Relaxed structures from a DFT study of perovskite SrTiO3; (111) film clamped to the lattice of SrVO3

They can include metastable forms, forms that only their symmetry keeps from distorting, and reference structures, such as a clean host or a free molecule. Many lattices were held, and may come from another functional. Learned potentials proposed many of the starting structures, and made any amorphous part.

A crystal, started in the perovskite structure (SrTiO3), relaxed in r2SCAN+rVV10 while clamped as a (111) film:
{"group": "P-1", "cell": {"a": 5.4, "b": 5.4, "c": 5.511, "alpha": 60.9, "beta": 60.85, "gamma": 60.0}, "sites": [["O", "2i", 0.2233, 0.7624, 0.2764], ["O", "2i", 0.258, 0.719, 0.7806], ["O", "2i", 0.268, 0.2319, 0.7454], ["Sr", "2i", 0.2484, 0.2516, 0.2504], ["Ti", "1a", 0, 0, 0], ["Ti", "1h", 0.5, 0.5, 0.5]]}

A crystal, started in the perovskite structure (SrTiO3), relaxed in LDA while clamped as a (111) film:
{"group": "P-1", "cell": {"a": 5.34, "b": 5.34, "c": 5.453, "alpha": 61.09, "beta": 60.88, "gamma": 60.0}, "sites": [["O", "2i", 0.2205, 0.7705, 0.279], ["O", "2i", 0.2573, 0.7075, 0.7918], ["O", "2i", 0.2713, 0.2284, 0.736], ["Sr", "2i", 0.2482, 0.2517, 0.2515], ["Ti", "1a", 0, 0, 0], ["Ti", "1h", 0.5, 0.5, 0.5]]}
